Relaxed structures from a DFT study of the L12 Al3Sc(111) / 7 atomic planes of Ta-terminated rock-salt TaN(111) / L12 Al3Sc(111) junction

They can include metastable forms and reference structures, such as a clean host or a free molecule. Learned potentials proposed many of the starting structures, and made any amorphous part.

The stack (Al120N39Sc40Ta52), relaxed in r2SCAN under constraints:
251
Lattice="11.4422 0 0 -5.7211 9.9092 0 0 0 45" pbc="T T F"
Al 1.43 0.826 6.5
Al 4.291 0.826 6.5
Al 7.151 0.826 6.5
Al 10.012 0.826 6.5
Sc 0 3.303 6.5
Al 2.861 3.303 6.5
Sc 5.721 3.303 6.5
Al 8.582 3.303 6.5
Al -1.43 5.78 6.5
Al 1.43 5.78 6.5
Al 4.291 5.78 6.5
Al 7.151 5.78 6.5
Sc -2.861 8.258 6.5
Al 0 8.258 6.5
Sc 2.861 8.258 6.5
Al 5.721 8.258 6.5
Al 0 1.652 8.868
Sc 2.861 1.652 8.868
Al 5.721 1.652 8.868
Sc 8.582 1.652 8.868
Al -1.43 4.129 8.868
Al 1.43 4.129 8.868
Al 4.291 4.129 8.868
Al 7.151 4.129 8.868
Al -2.861 6.606 8.868
Sc 0 6.606 8.868
Al 2.861 6.606 8.868
Sc 5.721 6.606 8.868
Al -4.291 9.083 8.868
Al -1.43 9.083 8.868
Al 1.43 9.083 8.868
Al 4.291 9.083 8.868
Al 1.449 2.47 11.214
Al 4.304 2.482 11.242
Al 9.992 2.462 11.218
Al -0.001 4.975 11.214
Sc 2.864 4.969 11.248
Sc 5.719 -0.001 11.289
Al 7.148 2.474 11.261
Sc 8.58 4.944 11.281
Al 5.724 4.962 11.263
Al -1.431 7.43 11.276
Al 1.436 7.444 11.25
Al 4.299 7.433 11.265
Al 7.152 7.424 11.269
Sc -5.714 9.902 11.261
Al -2.851 9.891 11.25
Al 2.858 9.899 11.251
Sc -0.02 3.304 13.487
Al 1.462 0.827 13.595
Al 4.286 0.85 13.643
Al 7.15 0.82 13.64
Al 10.033 0.811 13.584
Al 2.86 3.34 13.555
Al -1.463 5.76 13.619
Al 1.405 5.815 13.582
Al 4.272 5.795 13.644
Al 5.739 8.275 13.647
Sc 5.705 3.326 13.683
Al 8.571 3.295 13.67
Al 7.158 5.764 13.653
Sc -2.856 8.235 13.722
Al -0.009 8.254 13.682
Sc 2.878 8.275 13.705
Al 1.348 4.142 15.683
Al 0.093 1.641 15.772
Sc 8.629 1.469 15.937
Sc 2.921 1.822 15.921
Sc -0.128 6.54 15.964
Sc 5.757 6.645 15.985
Al 5.766 1.717 16.086
Al -1.357 3.855 16.079
Al -1.404 9.18 16.104
Al 7.102 4 16.207
Al 4.122 4.336 16.174
Al -2.864 6.299 16.234
Al 2.72 6.641 16.156
Al 1.427 8.983 16.194
Al 4.494 9.118 16.244
Al -4.117 9.158 16.229
Ta 5.734 0.198 18.308
Ta 1.838 4.016 18.297
Ta -0.653 1.794 18.353
Ta -2.2 7.804 18.446
Ta 2.566 0.739 18.535
Ta 7.827 2.569 18.499
Ta 4.763 3.105 18.466
Ta 7.043 5.527 18.521
Ta 4.029 6.228 18.478
Ta 1.057 7.13 18.523
Ta -1.295 4.913 18.553
Ta 6.075 8.472 18.569
Ta 3.055 9.407 18.553
N 0.729 0.614 19.534
N 2.947 2.757 19.634
N 0.148 3.426 19.6
N 5.216 4.865 19.628
N -0.774 6.762 19.626
N 2.272 5.664 19.72
N 1.201 8.94 19.713
N -1.638 9.478 19.72
N 9.194 1.169 19.768
N 6.232 1.873 19.762
N 8.321 4.283 19.754
N -3.96 7.258 19.752
N 4.416 7.995 19.788
Ta 4.354 1.44 20.698
Ta -1.707 3.002 20.712
Ta 0.382 5.268 20.745
Ta 2.615 7.585 20.795
Ta -3.581 9.13 20.815
Ta -2.478 6.065 20.863
Ta 1.364 2.142 21.003
Ta 6.515 3.793 21.001
Ta 3.566 4.41 21.045
Ta 5.722 6.557 20.989
Ta 4.992 9.839 20.97
Ta 7.494 0.527 21.115
Ta -0.369 8.262 21.111
N 5.574 0.257 22.14
N -0.565 1.836 22.128
N 7.963 2.485 22.117
N 1.678 4.109 22.097
N -2.362 7.856 22.133
N 2.827 0.761 22.167
N 4.897 2.938 22.196
N -1.279 4.7 22.176
N 7.266 5.536 22.189
N 3.877 6.333 22.172
N 1.081 6.894 22.185
N 6.169 8.387 22.178
N 3.283 9.188 22.233
Ta 0.895 0.459 23.176
Ta 5.293 4.873 23.183
Ta 2.992 2.634 23.251
Ta -0.806 6.672 23.272
Ta 1.364 8.841 23.315
Ta 9.178 1.165 23.443
Ta 6.243 1.8 23.519
Ta 0.18 3.448 23.497
Ta 8.339 4.148 23.501
Ta 2.305 5.684 23.585
Ta -3.981 7.278 23.562
Ta 4.463 7.956 23.622
Ta -1.679 9.428 23.555
N 4.328 1.424 24.586
N 1.4 1.99 24.615
N -1.608 2.937 24.567
N 6.503 3.685 24.612
N 3.624 4.269 24.594
N 0.396 5.332 24.584
N -2.536 6.012 24.579
N 5.704 6.509 24.642
N -3.547 9.174 24.575
N 4.955 9.807 24.576
N 2.592 7.524 24.727
N -0.168 8.21 24.723
N 7.683 0.396 24.816
Ta 8.041 2.434 25.732
Ta 5.823 0.256 25.777
Ta -0.377 1.555 25.809
Ta 1.67 3.846 25.761
Ta -1.336 4.698 25.813
Ta 7.116 5.396 25.825
Ta 3.975 6.049 25.832
Ta -2.081 7.822 25.757
Ta 6.323 8.384 25.814
Ta 4.839 3.134 25.909
Ta 2.673 0.879 26.008
Ta 0.896 6.896 26.025
Ta 3.345 9.174 25.988
Al 9.588 1.736 28.094
Al 6.791 1.751 28.081
Al -0.047 4.248 28.135
Al 5.541 4.587 28.114
Al -1.48 6.573 28.09
Al 6.992 6.884 28.142
Al 4.08 1.712 28.235
Al 1.251 1.9 28.153
Al -3.094 9.166 28.185
Sc 2.8 4.35 28.348
Sc 8.372 4.255 28.336
Al 3.994 7.015 28.326
Sc -0.244 9.075 28.395
Sc 5.474 9.398 28.37
Al 2.561 9.234 28.551
Al 1.302 6.742 28.653
Sc -0.206 2.627 30.612
Al 2.679 2.646 30.646
Sc 5.526 2.665 30.604
Sc -3.029 7.574 30.613
Al 4.103 0.143 30.671
Al 1.241 0.171 30.664
Al 6.925 0.165 30.729
Al 9.803 0.179 30.736
Al 8.375 2.624 30.668
Al -1.595 5.106 30.668
Al 1.266 5.081 30.747
Al 4.132 5.141 30.702
Al 6.957 5.136 30.667
Al 5.542 7.601 30.662
Al -0.193 7.565 30.769
Sc 2.681 7.6 30.846
Sc 2.67 0.991 33.031
Al 4.1 3.469 33.047
Sc 5.532 5.954 33.042
Al -0.188 0.999 33.063
Al 5.518 1.009 33.068
Sc 8.382 0.999 33.056
Al -1.631 3.468 33.05
Al 1.23 3.454 33.073
Al 6.957 3.476 33.052
Al -3.055 5.938 33.053
Sc -0.197 5.932 33.074
Al 2.669 5.924 33.11
Al -4.478 8.425 33.055
Al -1.639 8.418 33.074
Al 1.216 8.433 33.107
Al 4.119 8.439 33.105
Al 1.238 1.818 35.45
Al 4.099 1.818 35.45
Al 6.959 1.818 35.45
Al 9.82 1.818 35.45
Al -0.192 4.296 35.45
Sc 2.669 4.296 35.45
Al 5.529 4.296 35.45
Sc 8.39 4.296 35.45
Al -1.622 6.773 35.45
Al 1.238 6.773 35.45
Al 4.099 6.773 35.45
Al 6.959 6.773 35.45
Al -3.053 9.25 35.45
Sc -0.192 9.25 35.45
Al 2.669 9.25 35.45
Sc 5.529 9.25 35.45
Al 1.238 0.167 37.819
Al 4.099 0.167 37.819
Al 6.959 0.167 37.819
Al 9.82 0.167 37.819
Sc -0.192 2.644 37.819
Al 2.669 2.644 37.819
Sc 5.529 2.644 37.819
Al 8.39 2.644 37.819
Al -1.622 5.121 37.819
Al 1.238 5.121 37.819
Al 4.099 5.121 37.819
Al 6.959 5.121 37.819
Sc -3.053 7.599 37.819
Al -0.192 7.599 37.819
Sc 2.669 7.599 37.819
Al 5.529 7.599 37.819

The stack (Al120N39Sc40Ta52), relaxed in r2SCAN under constraints:
251
Lattice="11.4422 0 0 -5.7211 9.9092 0 0 0 45" pbc="T T F"
Al 1.43 0.826 6.5
Al 4.291 0.826 6.5
Al 7.151 0.826 6.5
Al 10.012 0.826 6.5
Sc 0 3.303 6.5
Al 2.861 3.303 6.5
Sc 5.721 3.303 6.5
Al 8.582 3.303 6.5
Al -1.43 5.78 6.5
Al 1.43 5.78 6.5
Al 4.291 5.78 6.5
Al 7.151 5.78 6.5
Sc -2.861 8.258 6.5
Al 0 8.258 6.5
Sc 2.861 8.258 6.5
Al 5.721 8.258 6.5
Al 0 1.652 8.868
Sc 2.861 1.652 8.868
Al 5.721 1.652 8.868
Sc 8.582 1.652 8.868
Al -1.43 4.129 8.868
Al 1.43 4.129 8.868
Al 4.291 4.129 8.868
Al 7.151 4.129 8.868
Al -2.861 6.606 8.868
Sc 0 6.606 8.868
Al 2.861 6.606 8.868
Sc 5.721 6.606 8.868
Al -4.291 9.083 8.868
Al -1.43 9.083 8.868
Al 1.43 9.083 8.868
Al 4.291 9.083 8.868
Al 2.862 0.016 11.224
Al 8.576 0.003 11.245
Sc 11.435 0.002 11.238
Al 1.421 2.495 11.231
Al -4.286 7.428 11.21
Al -1.404 7.424 11.236
Al 4.278 7.433 11.235
Al -1.429 2.48 11.258
Al 4.292 2.486 11.267
Al 7.152 2.477 11.264
Al 5.728 4.949 11.268
Sc -2.841 4.957 11.273
Al 0.006 4.96 11.274
Sc 2.862 4.959 11.288
Al 1.425 7.425 11.266
Sc -0.005 9.906 11.277
Al 1.423 0.839 13.535
Al 5.725 8.228 13.54
Sc -2.817 8.261 13.536
Al 7.131 0.81 13.602
Al 10.012 0.803 13.617
Al 2.846 3.298 13.618
Al 8.586 3.318 13.643
Al 7.193 5.777 13.578
Al 4.293 0.843 13.66
Sc -0.009 3.292 13.707
Sc 5.74 3.306 13.71
Al -1.429 5.785 13.697
Al 1.435 5.76 13.692
Al 4.306 5.768 13.657
Sc 2.847 8.239 13.669
Al 0.02 8.287 13.67
Al -4.329 9.131 15.633
Sc 8.461 1.593 15.914
Sc 2.664 1.727 15.938
Sc 5.891 6.58 15.896
Al 4.376 8.964 15.945
Al 4.255 4.157 16.039
Sc 0.056 6.684 16.009
Al 7.345 4.211 16.089
Al -2.761 6.912 16.086
Al -1.528 9.262 16.134
Al -0.201 1.497 16.175
Al 5.604 1.651 16.173
Al -1.459 4.147 16.207
Al 1.198 4.059 16.247
Al 2.976 6.563 16.246
Al 1.596 9.007 16.244
Ta 5.879 3.595 18.298
Ta -4.266 8.995 18.277
Ta 9.775 0.044 18.413
Ta 2.835 4.402 18.366
Ta 7.883 5.882 18.385
Ta 6.785 0.604 18.477
Ta 3.825 1.208 18.493
Ta 8.941 2.93 18.466
Ta 4.794 6.689 18.533
Ta -1.178 8.066 18.524
Ta 0.74 2.171 18.617
Ta -0.274 5.103 18.554
Ta 1.782 7.426 18.607
N 0.159 0.162 19.641
N 2.62 2.659 19.609
N -1.819 6.339 19.588
N 6.748 7.307 19.611
N 3.708 8.162 19.575
N 5.49 1.969 19.714
N 7.576 4.053 19.742
N 4.512 4.761 19.689
N 1.482 5.567 19.73
N -2.596 9.343 19.684
N 8.416 1.114 19.786
N -0.792 3.429 19.783
N 0.597 8.733 19.76
Ta 10.31 1.565 20.716
Ta 6.252 5.451 20.695
Ta 4.968 0.076 20.767
Ta 1.889 0.892 20.765
Ta 3.235 6.24 20.828
Ta 1.13 3.743 20.87
Ta -0.002 6.849 20.877
Ta -2.087 4.771 21.013
Ta -2.968 7.58 21.013
Ta 5.391 8.368 21.003
Ta 2.44 9.081 21.019
Ta 7.049 2.29 21.127
Ta 4.102 3.028 21.094
N 8.976 2.834 22.124
N 5.837 3.812 22.125
N 2.756 4.539 22.134
N -4.177 9.07 22.094
N 4.157 9.898 22.137
N 6.711 0.36 22.213
N 3.643 1.087 22.175
N 0.529 2.029 22.192
N -0.18 5.027 22.16
N 7.795 5.745 22.194
N 4.9 6.419 22.176
N 1.73 7.339 22.174
N -1.144 8.265 22.169
Ta -1.773 6.343 23.181
Ta 3.675 7.94 23.184
Ta 5.445 1.834 23.309
Ta 2.482 2.604 23.257
Ta 6.593 7.228 23.253
Ta 0.197 0.148 23.488
Ta 8.449 1.13 23.458
Ta -0.83 3.357 23.487
Ta 7.512 3.987 23.496
Ta 4.466 4.749 23.557
Ta 1.45 5.671 23.56
Ta 0.525 8.624 23.62
Ta -2.518 9.335 23.575
N 1.937 0.905 24.577
N 10.311 1.455 24.567
N 1.066 3.791 24.566
N -2.168 4.703 24.609
N 6.241 5.463 24.595
N 3.3 6.233 24.58
N -0.1 6.819 24.609
N -3.107 7.501 24.59
N 5.261 8.274 24.624
N 2.376 9.107 24.582
N 4.94 0.113 24.719
N 4.132 2.829 24.719
N 7.026 2.051 24.805
Ta 8.978 2.772 25.722
Ta 0.515 2.111 25.805
Ta 5.969 3.581 25.767
Ta 2.856 4.298 25.751
Ta -0.358 5.048 25.809
Ta 1.83 7.215 25.808
Ta -1.368 8.075 25.817
Ta -4.426 8.981 25.756
Ta 4.01 9.603 25.803
Ta 7.984 5.878 25.903
Ta 6.745 0.287 25.979
Ta 3.544 1.241 26.017
Ta 4.944 6.623 26.012
Al 0.776 0.771 28.13
Al 9.143 1.076 28.085
Al 2.069 3.181 28.089
Al 7.754 3.512 28.069
Al 0.854 5.899 28.131
Al -1.851 6.016 28.101
Al 6.367 5.843 28.235
Al 3.505 5.864 28.181
Al 5.115 8.379 28.15
Sc -0.732 3.393 28.323
Sc -3.429 8.269 28.341
Al -0.531 8.578 28.306
Sc 4.856 3.363 28.389
Sc 2.275 8.471 28.361
Al 6.398 1.015 28.534
Al 3.604 0.862 28.652
Sc 10.732 0.102 30.606
Sc 2.161 5.024 30.608
Sc 7.911 5.065 30.597
Al 6.471 7.523 30.638
Al 2.151 0.056 30.74
Al 7.896 0.12 30.724
Al 0.741 2.547 30.66
Al 6.444 2.605 30.719
Al 9.3 2.579 30.659
Al 5.014 5.038 30.665
Al -0.678 5.065 30.652
Al -2.086 7.513 30.697
Al 0.75 7.524 30.653
Al 3.606 7.53 30.658
Sc 5.041 0.088 30.836
Al 3.573 2.563 30.763
Al -0.697 1.757 33.044
Sc 7.893 1.762 33.048
Al -2.117 4.233 33.044
Al 0.729 4.225 33.045
Al -3.551 6.703 33.041
Sc -0.683 6.706 33.034
Al 2.172 6.703 33.049
Sc 5.029 6.704 33.023
Sc 2.154 1.749 33.066
Al 5.027 1.775 33.099
Al 3.586 4.24 33.068
Al 6.469 4.246 33.061
Al -4.999 9.182 33.066
Al -2.14 9.171 33.102
Al 0.762 9.172 33.097
Al 3.606 9.183 33.055
Al 0.735 0.926 35.444
Al 3.596 0.926 35.444
Al 6.457 0.926 35.444
Al 9.317 0.926 35.444
Sc -0.695 3.404 35.444
Al 2.166 3.404 35.444
Sc 5.026 3.404 35.444
Al 7.887 3.404 35.444
Al -2.125 5.881 35.444
Al 0.735 5.881 35.444
Al 3.596 5.881 35.444
Al 6.457 5.881 35.444
Sc -3.555 8.358 35.444
Al -0.695 8.358 35.444
Sc 2.166 8.358 35.444
Al 5.026 8.358 35.444
Al 2.166 0.1 37.813
Sc 5.026 0.1 37.813
Al 7.887 0.1 37.813
Sc 10.747 0.1 37.813
Al 0.735 2.578 37.813
Al 3.596 2.578 37.813
Al 6.457 2.578 37.813
Al 9.317 2.578 37.813
Al -0.695 5.055 37.813
Sc 2.166 5.055 37.813
Al 5.026 5.055 37.813
Sc 7.887 5.055 37.813
Al -2.125 7.532 37.813
Al 0.735 7.532 37.813
Al 3.596 7.532 37.813
Al 6.457 7.532 37.813

The stack (Al120N39Sc40Ta52), relaxed in r2SCAN under constraints:
251
Lattice="11.4422 0 0 -5.7211 9.9092 0 0 0 45" pbc="T T F"
Al 1.43 0.826 6.5
Al 4.291 0.826 6.5
Al 7.151 0.826 6.5
Al 10.012 0.826 6.5
Sc 0 3.303 6.5
Al 2.861 3.303 6.5
Sc 5.721 3.303 6.5
Al 8.582 3.303 6.5
Al -1.43 5.78 6.5
Al 1.43 5.78 6.5
Al 4.291 5.78 6.5
Al 7.151 5.78 6.5
Sc -2.861 8.258 6.5
Al 0 8.258 6.5
Sc 2.861 8.258 6.5
Al 5.721 8.258 6.5
Al 0 1.652 8.868
Sc 2.861 1.652 8.868
Al 5.721 1.652 8.868
Sc 8.582 1.652 8.868
Al -1.43 4.129 8.868
Al 1.43 4.129 8.868
Al 4.291 4.129 8.868
Al 7.151 4.129 8.868
Al -2.861 6.606 8.868
Sc 0 6.606 8.868
Al 2.861 6.606 8.868
Sc 5.721 6.606 8.868
Al -4.291 9.083 8.868
Al -1.43 9.083 8.868
Al 1.43 9.083 8.868
Al 4.291 9.083 8.868
Al 1.458 2.466 11.214
Al 7.137 2.477 11.248
Al 9.996 2.464 11.21
Al 0.001 4.98 11.212
Sc 8.572 4.952 11.248
Al -1.439 7.442 11.248
Sc 0.011 -0.001 11.275
Al 4.302 2.478 11.259
Sc 2.867 4.966 11.262
Al 5.72 4.962 11.271
Al 4.3 7.436 11.27
Al 7.147 7.429 11.268
Al 1.443 7.45 11.251
Al -2.853 9.905 11.265
Sc 0.003 9.908 11.29
Al 2.864 9.906 11.271
Sc 0.012 3.295 13.47
Al 10.051 0.809 13.612
Al 2.868 3.325 13.582
Al 8.566 3.265 13.58
Al -1.453 5.766 13.556
Al 1.419 5.81 13.591
Al 1.447 0.817 13.651
Al 4.301 0.827 13.657
Al 7.164 0.82 13.673
Sc 5.704 3.31 13.712
Al 4.271 5.785 13.655
Al 7.156 5.754 13.651
Sc -2.861 8.228 13.71
Al -0.01 8.244 13.651
Sc 2.886 8.272 13.715
Al 5.74 8.268 13.658
Al -1.417 4.056 15.679
Al 1.365 4.208 15.764
Sc -0.161 6.563 15.93
Sc 8.701 1.557 15.974
Sc 2.96 1.773 15.951
Al 0.154 1.858 15.958
Sc 5.692 6.598 15.994
Al 1.341 9.044 16.083
Al -1.509 9.081 16.145
Al 5.803 1.682 16.165
Al 7.188 3.981 16.189
Al 4.1 4.29 16.233
Al -2.944 6.391 16.234
Al 2.732 6.718 16.238
Al -4.164 9.111 16.188
Al 4.575 9.22 16.208
Ta 1.75 3.524 18.324
Ta -1.438 4.49 18.311
Ta -0.056 9.857 18.313
Ta 2.97 9.119 18.4
Ta 2.554 0.528 18.51
Ta -0.648 1.399 18.467
Ta 4.721 2.941 18.518
Ta 6.967 5.338 18.512
Ta 0.964 6.816 18.548
Ta 6.073 8.272 18.522
Ta 7.726 2.317 18.56
Ta 3.965 5.989 18.573
Ta -2.141 7.532 18.566
N 2.027 5.273 19.507
N -0.054 3.328 19.595
N -0.852 6.073 19.614
N 0.624 0.15 19.687
N 9.105 0.81 19.721
N 5.998 1.611 19.706
N 3.08 2.431 19.729
N 8.39 4.165 19.738
N -3.908 7.012 19.749
N 4.253 7.913 19.69
N 1.248 8.702 19.734
N 5.3 4.719 19.76
N -1.694 9.474 19.753
Ta 1.25 1.939 20.705
Ta 9.628 2.671 20.72
Ta 6.641 3.411 20.822
Ta 5.643 6.629 20.841
Ta 2.507 7.209 20.819
Ta -0.531 7.991 20.778
Ta -3.549 8.898 20.757
Ta 3.442 4.361 20.882
Ta 0.474 5.067 21.013
Ta 7.382 0.564 21.053
Ta 4.406 1.289 21.131
Ta -2.506 5.852 21.072
Ta 4.708 9.527 21.129
N 2.455 0.662 22.14
N 1.691 3.574 22.114
N -1.316 4.32 22.126
N 6.996 5.279 22.143
N 2.836 8.963 22.102
N -0.078 9.684 22.141
N -0.474 1.565 22.154
N 7.972 2.475 22.22
N 4.884 3.254 22.197
N 3.994 6.093 22.187
N 0.827 7.033 22.2
N -2.242 7.786 22.21
N 6.305 8.226 22.153
Ta 2.083 5.524 23.196
Ta -0.916 6.268 23.241
Ta 9.09 0.945 23.276
Ta 6.125 1.736 23.295
Ta 3.15 2.421 23.291
Ta 4.385 8.013 23.336
Ta 0.693 0.106 23.403
Ta -3.869 6.957 23.478
Ta -1.779 9.508 23.487
Ta -0.037 3.287 23.569
Ta 8.404 4.167 23.562
Ta 5.294 4.846 23.609
Ta 1.315 8.707 23.601
N 1.283 1.943 24.55
N 2.643 7.256 24.52
N 6.645 3.488 24.628
N 3.445 4.387 24.554
N 0.476 5.164 24.596
N 5.637 6.698 24.586
N -0.455 8.065 24.581
N -3.53 8.861 24.607
N 7.47 0.715 24.72
N 4.449 1.495 24.714
N 9.59 2.661 24.657
N 4.604 9.689 24.683
N -2.397 5.946 24.787
Ta 5.605 0.098 25.794
Ta 2.616 0.816 25.812
Ta 1.829 3.766 25.759
Ta -1.177 4.481 25.826
Ta 7.132 5.543 25.795
Ta 6.147 8.438 25.781
Ta 2.876 9.104 25.846
Ta -0.454 1.4 25.87
Ta 4.89 3.28 25.88
Ta 0.899 6.828 25.852
Ta -2.115 7.759 25.884
Ta 3.936 6.151 25.964
Ta 7.872 2.374 26.052
Al 0.997 0.011 28.076
Al 5.453 2.004 28.149
Al 2.446 2.34 28.089
Al -3.516 7.155 28.129
Al 3.742 4.668 28.212
Al -0.567 7.199 28.187
Al 5.235 7.162 28.186
Al 2.453 7.271 28.152
Al 1.139 9.623 28.175
Al -0.629 2.512 28.273
Sc 0.891 4.861 28.341
Sc 6.549 4.568 28.403
Al -2.083 4.739 28.359
Sc -1.893 9.63 28.362
Sc 3.96 9.794 28.392
Al 8.134 2.237 28.688
Al 0.959 3.102 30.649
Sc 3.825 3.069 30.63
Al 3.827 8.044 30.646
Sc 6.672 8.071 30.599
Al 2.381 0.628 30.666
Al 5.275 0.606 30.69
Al 11.001 0.642 30.727
Al 5.24 5.549 30.687
Al -0.506 5.597 30.682
Al 2.382 5.57 30.654
Al 8.082 5.576 30.685
Al -1.919 8.038 30.703
Sc 0.948 8.033 30.654
Al 8.139 0.579 30.768
Al 6.67 3.066 30.787
Sc 9.558 3.11 30.813
Sc 0.964 1.449 33.047
Sc 3.816 6.393 33.034
Al 3.815 1.431 33.058
Sc 6.674 1.423 33.083
Al 9.543 1.424 33.108
Al -0.453 3.928 33.098
Al 2.388 3.918 33.062
Al 5.231 3.913 33.083
Al 8.093 3.921 33.106
Sc -1.908 6.39 33.052
Al 0.957 6.391 33.065
Al 6.67 6.405 33.064
Al -3.333 8.874 33.058
Al -0.483 8.865 33.07
Al 2.381 8.854 33.082
Al 5.253 8.869 33.054
Al -0.472 2.263 35.456
Al 2.388 2.263 35.456
Al 5.249 2.263 35.456
Al 8.11 2.263 35.456
Al -1.902 4.74 35.456
Sc 0.958 4.74 35.456
Al 3.819 4.74 35.456
Sc 6.679 4.74 35.456
Al -3.333 7.217 35.456
Al -0.472 7.217 35.456
Al 2.388 7.217 35.456
Al 5.249 7.217 35.456
Al -4.763 9.695 35.456
Sc -1.902 9.695 35.456
Al 0.958 9.695 35.456
Sc 3.819 9.695 35.456
Al 2.388 0.611 37.824
Al 5.249 0.611 37.824
Al 8.11 0.611 37.824
Al 10.97 0.611 37.824
Al 0.958 3.088 37.824
Sc 3.819 3.088 37.824
Al 6.679 3.088 37.824
Sc 9.54 3.088 37.824
Al -0.472 5.566 37.824
Al 2.388 5.566 37.824
Al 5.249 5.566 37.824
Al 8.11 5.566 37.824
Al -1.902 8.043 37.824
Sc 0.958 8.043 37.824
Al 3.819 8.043 37.824
Sc 6.679 8.043 37.824
